Relaxed structures: Immm Li2PdO2(001) on Fd-3m Si(111)

7 cells of Li2PdO2(001) on 6 of Si(111), with [010] along [10-1]; the film is strained by +2.9% and −4.6% in the plane and +1.8% along its normal. The learned potential PET-MAD placed the film on the substrate, for up to three pairs of terminations. DFT then relaxed up to 6 Å on each side of the interface, with the rest of the substrate held and the rest of the film rigid, and the same atoms of each slab alone.

The interface (6 H, 70 Li, 70 O, 35 Pd and 96 Si atoms), relaxed in r2SCAN+rVV10:
277
Lattice="3.8403 0 0 0 19.9548 0 0 0 61.44" pbc="T T F"
H 0.012 0.006 6.719
H 1.932 3.332 6.719
H 0.012 6.657 6.719
H 1.932 9.983 6.719
H 0.012 13.309 6.719
H 1.932 16.635 6.719
Si 0.009 0.004 8.213
Si 1.929 3.33 8.213
Si 0.009 6.655 8.213
Si 1.929 9.981 8.213
Si 0.009 13.307 8.213
Si 1.929 16.633 8.213
Si 1.928 1.111 8.969
Si 0.008 4.437 8.969
Si 1.928 7.763 8.969
Si 0.008 11.088 8.969
Si 1.928 14.414 8.969
Si 0.008 17.74 8.969
Si 1.929 1.112 11.318
Si 0.009 4.438 11.318
Si 1.929 7.764 11.318
Si 0.009 11.09 11.318
Si 1.929 14.415 11.318
Si 0.009 17.741 11.318
Si 0.01 2.22 12.098
Si 1.93 5.546 12.098
Si 0.01 8.872 12.098
Si 1.93 12.198 12.098
Si 0.01 15.523 12.098
Si 1.93 18.849 12.098
Si 0 2.217 14.444
Si 1.92 5.543 14.444
Si 0 8.869 14.444
Si 1.92 12.195 14.444
Si 0 15.52 14.444
Si 1.92 18.846 14.444
Si 0 0 15.228
Si 1.92 3.326 15.228
Si 0 6.652 15.228
Si 1.92 9.977 15.228
Si 0 13.303 15.228
Si 1.92 16.629 15.228
Si 0 0 17.58
Si 1.92 3.326 17.58
Si 0 6.652 17.58
Si 1.92 9.977 17.58
Si 0 13.303 17.58
Si 1.92 16.629 17.58
Si 1.92 1.109 18.364
Si 0 4.434 18.364
Si 1.92 7.76 18.364
Si 0 11.086 18.364
Si 1.92 14.412 18.364
Si 0 17.738 18.364
Si 1.92 1.109 20.715
Si 0 4.434 20.715
Si 1.92 7.76 20.715
Si 0 11.086 20.715
Si 1.92 14.412 20.715
Si 0 17.738 20.715
Si 0 2.217 21.499
Si 1.92 5.543 21.499
Si 0 8.869 21.499
Si 1.92 12.195 21.499
Si 0 15.52 21.499
Si 1.92 18.846 21.499
Si 0 2.217 23.851
Si 1.92 5.543 23.851
Si 0 8.869 23.851
Si 1.92 12.195 23.851
Si 0 15.52 23.851
Si 1.92 18.846 23.851
Si 0 0 24.635
Si 1.92 3.326 24.635
Si 0 6.652 24.635
Si 1.92 9.977 24.635
Si 0 13.303 24.635
Si 1.92 16.629 24.635
Si 1.901 16.569 26.939
Si 3.829 0.043 26.985
Si 1.92 3.31 26.961
Si 3.796 6.696 26.998
Si 1.938 9.996 27.049
Si 3.833 13.287 27.041
Si 3.818 17.733 27.544
Si 0.002 4.452 27.647
Si 1.908 1.128 27.843
Si 1.866 7.775 27.852
Si 0.031 11.085 27.91
Si 1.908 14.393 27.868
Si 3.789 17.694 29.808
Si 0.033 4.391 29.948
Si 1.904 1.092 30.24
Si 1.769 7.715 30.252
Si 0.14 11.08 30.326
Si 1.884 14.4 30.27
Si 1.86 18.723 30.65
Si 1.963 5.426 30.84
Si 3.785 15.621 30.936
Si 3.824 2.267 30.988
Si 3.647 8.848 31.078
Si 2.115 12.217 31.17
O 1.814 18.338 32.235
O 1.97 4.973 32.442
O 3.765 16.111 32.505
O 3.836 2.84 32.575
Li 3.736 18.281 32.593
Li 0.122 4.767 32.685
O 3.49 8.837 32.754
O 2.322 12.304 32.834
Li 1.889 3.131 32.947
Li 1.768 16.561 32.891
Li 1.502 8.653 33.183
Li 1.753 19.925 33.235
O 3.708 0.236 33.3
Li 0.543 12.409 33.528
Pd 3.02 10.467 34.321
Pd 3.485 1.874 34.432
Pd 2.574 5.253 34.482
Pd 2.672 13.864 34.493
Pd 3.296 7.625 34.587
Pd 3.5 16.456 34.61
Pd 3.473 18.946 34.91
O 3.058 12.05 35.581
O 3.102 3.43 35.709
O 3.377 9.251 35.949
O 3.203 0.736 36.031
O 3.159 6.348 36.075
O 3.161 14.822 36.155
Li 1.215 3.434 36.282
Li 1.211 12.065 36.297
O 3.232 17.577 36.262
Li 1.377 9.2 36.415
Li 1.301 0.621 36.477
Li 1.229 6.332 36.519
Li 1.223 14.861 36.48
Li 1.333 17.643 36.538
Li 3.16 2.104 37.33
Li 3.167 4.812 37.272
Li 3.22 10.628 37.281
Li 3.21 7.788 37.417
Li 3.144 13.413 37.368
Li 3.181 16.174 37.488
Li 3.224 19.127 37.521
O 1.248 2.054 37.8
O 1.248 4.859 37.779
O 1.288 7.748 37.804
O 1.301 10.602 37.777
O 1.228 13.399 37.804
O 1.303 19.145 37.814
O 1.266 16.267 37.856
Pd 1.268 0.604 39.242
Pd 1.268 3.454 39.242
Pd 1.268 6.305 39.242
Pd 1.268 9.156 39.242
Pd 1.268 12.006 39.242
Pd 1.268 14.857 39.242
Pd 1.268 17.708 39.242
O 1.268 2.03 40.679
O 1.268 4.881 40.679
O 1.268 7.732 40.679
O 1.268 10.582 40.679
O 1.268 13.433 40.679
O 1.268 16.284 40.679
O 1.268 19.134 40.679
Li 3.187 2.029 41.102
Li 3.187 4.88 41.102
Li 3.187 7.73 41.102
Li 3.187 10.581 41.102
Li 3.187 13.432 41.102
Li 3.187 16.282 41.102
Li 3.187 19.133 41.102
Li 1.267 0.604 42.044
Li 1.267 3.455 42.044
Li 1.267 6.306 42.044
Li 1.267 9.156 42.044
Li 1.267 12.007 42.044
Li 1.267 14.858 42.044
Li 1.267 17.708 42.044
O 3.188 0.603 42.468
O 3.188 3.454 42.468
O 3.188 6.304 42.468
O 3.188 9.155 42.468
O 3.188 12.006 42.468
O 3.188 14.857 42.468
O 3.188 17.707 42.468
Pd 3.188 2.029 43.903
Pd 3.188 4.88 43.903
Pd 3.188 7.73 43.903
Pd 3.188 10.581 43.903
Pd 3.188 13.432 43.903
Pd 3.188 16.282 43.903
Pd 3.188 19.133 43.903
O 3.189 0.605 45.34
O 3.189 3.456 45.34
O 3.189 6.306 45.34
O 3.189 9.157 45.34
O 3.189 12.008 45.34
O 3.189 14.858 45.34
O 3.189 17.709 45.34
Li 1.267 0.604 45.762
Li 1.267 3.454 45.762
Li 1.267 6.305 45.762
Li 1.267 9.156 45.762
Li 1.267 12.006 45.762
Li 1.267 14.857 45.762
Li 1.267 17.708 45.762
Li 3.187 2.03 46.705
Li 3.187 4.88 46.705
Li 3.187 7.731 46.705
Li 3.187 10.582 46.705
Li 3.187 13.432 46.705
Li 3.187 16.283 46.705
Li 3.187 19.134 46.705
O 1.267 2.028 47.129
O 1.267 4.879 47.129
O 1.267 7.73 47.129
O 1.267 10.58 47.129
O 1.267 13.431 47.129
O 1.267 16.282 47.129
O 1.267 19.133 47.129
Pd 1.268 0.604 48.563
Pd 1.268 3.454 48.563
Pd 1.268 6.305 48.563
Pd 1.268 9.156 48.563
Pd 1.268 12.006 48.563
Pd 1.268 14.857 48.563
Pd 1.268 17.708 48.563
O 1.268 2.03 49.995
O 1.268 4.881 49.995
O 1.268 7.732 49.995
O 1.268 10.582 49.995
O 1.268 13.433 49.995
O 1.268 16.284 49.995
O 1.268 19.134 49.995
Li 3.187 2.03 50.425
Li 3.187 4.88 50.425
Li 3.187 7.731 50.425
Li 3.187 10.582 50.425
Li 3.187 13.433 50.425
Li 3.187 16.283 50.425
Li 3.187 19.134 50.425
Li 1.267 0.603 51.338
Li 1.267 3.454 51.338
Li 1.267 6.304 51.338
Li 1.267 9.155 51.338
Li 1.267 12.006 51.338
Li 1.267 14.857 51.338
Li 1.267 17.707 51.338
O 3.189 0.604 51.783
O 3.189 3.455 51.783
O 3.189 6.305 51.783
O 3.189 9.156 51.783
O 3.189 12.007 51.783
O 3.189 14.857 51.783
O 3.189 17.708 51.783
Pd 3.191 2.03 53.237
Pd 3.191 4.881 53.237
Pd 3.191 7.731 53.237
Pd 3.191 10.582 53.237
Pd 3.191 13.433 53.237
Pd 3.191 16.283 53.237
Pd 3.191 19.134 53.237
O 3.195 0.605 54.639
O 3.195 3.456 54.639
O 3.195 6.306 54.639
O 3.195 9.157 54.639
O 3.195 12.008 54.639
O 3.195 14.858 54.639
O 3.195 17.709 54.639
Li 1.275 0.598 54.723
Li 1.275 3.448 54.723
Li 1.275 6.299 54.723
Li 1.275 9.15 54.723
Li 1.275 12 54.723
Li 1.275 14.851 54.723
Li 1.275 17.702 54.723

The strained slab of Immm Li2PdO2(001) alone (70 Li, 70 O and 35 Pd atoms), relaxed in r2SCAN+rVV10:
175
Lattice="3.8403 0 0 0 19.9548 0 0 0 35.84" pbc="T T F"
Li 1.229 0.523 7.057
Li 1.222 3.374 7.058
Li 1.214 6.225 7.057
Li 1.229 9.076 7.058
Li 1.224 11.926 7.057
Li 1.211 14.777 7.057
Li 1.21 17.628 7.058
O 3.149 0.527 7.171
O 3.143 3.378 7.172
O 3.134 6.228 7.171
O 3.149 9.079 7.172
O 3.145 11.93 7.171
O 3.131 14.78 7.172
O 3.13 17.631 7.171
Pd 3.144 1.952 8.584
Pd 3.138 4.803 8.584
Pd 3.141 7.654 8.584
Pd 3.145 10.505 8.584
Pd 3.138 13.355 8.584
Pd 3.133 16.206 8.584
Pd 3.14 19.057 8.584
O 3.144 0.527 10.038
O 3.141 3.378 10.038
O 3.137 6.229 10.038
O 3.144 9.079 10.038
O 3.142 11.93 10.038
O 3.136 14.781 10.038
O 3.136 17.631 10.038
Li 1.223 0.527 10.476
Li 1.221 3.378 10.477
Li 1.218 6.229 10.477
Li 1.223 9.079 10.476
Li 1.221 11.93 10.477
Li 1.217 14.781 10.477
Li 1.217 17.631 10.477
Li 3.142 1.953 11.398
Li 3.139 4.804 11.398
Li 3.14 7.654 11.398
Li 3.142 10.505 11.398
Li 3.139 13.355 11.397
Li 3.137 16.206 11.398
Li 3.14 19.057 11.398
O 1.221 1.953 11.828
O 1.219 4.804 11.828
O 1.22 7.654 11.828
O 1.222 10.505 11.828
O 1.219 13.356 11.828
O 1.217 16.206 11.828
O 1.22 19.057 11.828
Pd 1.22 0.528 13.261
Pd 1.22 3.378 13.261
Pd 1.22 6.229 13.261
Pd 1.22 9.08 13.261
Pd 1.22 11.931 13.261
Pd 1.22 14.781 13.261
Pd 1.22 17.632 13.261
O 1.22 1.954 14.698
O 1.22 4.805 14.698
O 1.22 7.656 14.698
O 1.22 10.507 14.698
O 1.22 13.357 14.698
O 1.22 16.208 14.698
O 1.22 19.058 14.698
Li 3.139 1.953 15.12
Li 3.139 4.804 15.12
Li 3.139 7.654 15.12
Li 3.139 10.505 15.12
Li 3.139 13.356 15.12
Li 3.139 16.206 15.12
Li 3.139 19.057 15.12
Li 1.219 0.528 16.063
Li 1.219 3.379 16.063
Li 1.219 6.23 16.063
Li 1.219 9.08 16.063
Li 1.219 11.931 16.063
Li 1.219 14.782 16.063
Li 1.219 17.633 16.063
O 3.139 0.527 16.487
O 3.139 3.378 16.487
O 3.139 6.229 16.487
O 3.139 9.079 16.487
O 3.139 11.93 16.487
O 3.139 14.781 16.487
O 3.139 17.631 16.487
Pd 3.14 1.953 17.922
Pd 3.14 4.804 17.922
Pd 3.14 7.655 17.922
Pd 3.14 10.505 17.922
Pd 3.14 13.356 17.922
Pd 3.14 16.206 17.922
Pd 3.14 19.057 17.922
O 3.14 0.529 19.359
O 3.14 3.38 19.359
O 3.14 6.231 19.359
O 3.14 9.081 19.359
O 3.14 11.932 19.359
O 3.14 14.783 19.359
O 3.14 17.633 19.359
Li 1.219 0.528 19.781
Li 1.219 3.378 19.781
Li 1.219 6.229 19.781
Li 1.219 9.08 19.781
Li 1.219 11.93 19.781
Li 1.219 14.781 19.781
Li 1.219 17.632 19.781
Li 3.139 1.954 20.724
Li 3.139 4.804 20.724
Li 3.139 7.655 20.724
Li 3.139 10.506 20.724
Li 3.139 13.357 20.724
Li 3.139 16.207 20.724
Li 3.139 19.058 20.724
O 1.219 1.953 21.147
O 1.219 4.803 21.147
O 1.219 7.654 21.147
O 1.219 10.505 21.147
O 1.219 13.355 21.147
O 1.219 16.206 21.147
O 1.219 19.057 21.147
Pd 1.22 0.528 22.582
Pd 1.22 3.378 22.582
Pd 1.22 6.229 22.582
Pd 1.22 9.08 22.582
Pd 1.22 11.931 22.582
Pd 1.22 14.781 22.582
Pd 1.22 17.632 22.582
O 1.22 1.954 24.014
O 1.22 4.805 24.014
O 1.22 7.656 24.014
O 1.22 10.507 24.014
O 1.22 13.357 24.014
O 1.22 16.208 24.014
O 1.22 19.058 24.014
Li 3.139 1.954 24.443
Li 3.139 4.805 24.443
Li 3.139 7.655 24.443
Li 3.139 10.506 24.443
Li 3.139 13.357 24.443
Li 3.139 16.207 24.443
Li 3.139 19.058 24.443
Li 1.219 0.527 25.357
Li 1.219 3.378 25.357
Li 1.219 6.229 25.357
Li 1.219 9.079 25.357
Li 1.219 11.93 25.357
Li 1.219 14.781 25.357
Li 1.219 17.631 25.357
O 3.14 0.528 25.802
O 3.14 3.379 25.802
O 3.14 6.229 25.802
O 3.14 9.08 25.802
O 3.14 11.931 25.802
O 3.14 14.781 25.802
O 3.14 17.632 25.802
Pd 3.143 1.954 27.255
Pd 3.143 4.805 27.255
Pd 3.143 7.655 27.255
Pd 3.143 10.506 27.255
Pd 3.143 13.357 27.255
Pd 3.143 16.208 27.255
Pd 3.143 19.058 27.255
Li 1.226 0.522 28.742
O 3.147 0.529 28.657
Li 1.226 3.372 28.742
O 3.147 3.38 28.657
Li 1.226 6.223 28.742
O 3.147 6.23 28.657
Li 1.226 9.074 28.742
O 3.147 9.081 28.657
Li 1.226 11.924 28.742
O 3.147 11.932 28.657
Li 1.226 14.775 28.742
O 3.147 14.782 28.657
Li 1.226 17.626 28.742
O 3.147 17.633 28.657
